Relaxed structures from a DFT study of rutile TiO2 with 2 Al for Ti and 1 O vacancy in 8 formula units; lowest arrangement found, (101) film clamped to the lattice of IrO2

They can include metastable forms, forms that only their symmetry keeps from distorting, and reference structures, such as a clean host or a free molecule. Many lattices were held, and may come from another functional. Learned potentials proposed many of the starting structures, and made any amorphous part.

A crystal, started in the rutile structure (2 Al, 15 O and 6 Ti atoms), relaxed in r2SCAN+rVV10 while clamped as a (101) film:
23
Lattice="4.6519 4.5383 -0.1718 4.5181 -4.4095 -0.2056 -4.8306 -0.0827 -5.7223" pbc="T T T"
Ti 4.268 -0.021 -6.056
O 2.888 -1.333 -5.955
O 1.123 -3.133 -5.845
O -1.698 -1.395 -5.831
Ti -0.366 -0.126 -5.843
Al 2.034 2.163 -4.747
O 3.509 0.991 -4.605
O 0.793 3.56 -4.479
Al 2.086 -2.213 -4.436
O 0.697 -0.888 -4.398
O -1.053 0.866 -4.315
Ti 4.383 0.002 -3.154
O 3.035 -1.294 -3.108
O 1.523 1.567 -3.075
O 1.241 -3.126 -3.048
Ti 0.208 0.304 -2.993
O 3.622 -3.547 -1.705
O 5.408 -0.838 -1.706
Ti 2.081 -2.334 -1.641
O 0.802 -0.841 -1.565
O 3.641 0.986 -1.633
Ti 2.183 2.185 -1.27
O 5.975 1.388 -0.307

A crystal, started in the rutile structure (2 Al, 15 O and 6 Ti atoms), relaxed in LDA while clamped as a (101) film:
23
Lattice="4.6215 4.5032 -0.1827 4.4904 -4.3764 -0.211 -4.8081 -0.0788 -5.6611" pbc="T T T"
Ti 4.231 -0.016 -6.018
O 2.859 -1.318 -5.915
O 1.101 -3.118 -5.785
O -1.698 -1.38 -5.786
Ti -0.365 -0.114 -5.797
Al 2.014 2.149 -4.711
O 3.482 0.984 -4.572
Al 2.067 -2.195 -4.398
O 0.686 -0.878 -4.362
O 0.775 3.532 -4.441
O -1.048 0.865 -4.274
O 3.012 -1.279 -3.077
Ti 4.361 0.009 -3.135
O 1.225 -3.108 -3.017
Ti 0.206 0.303 -2.965
O 1.515 1.557 -3.045
O 3.602 -3.515 -1.697
O 5.368 -0.837 -1.7
Ti 2.078 -2.304 -1.628
O 0.796 -0.834 -1.551
O 3.614 0.978 -1.625
Ti 2.16 2.16 -1.261
O 5.931 1.368 -0.327
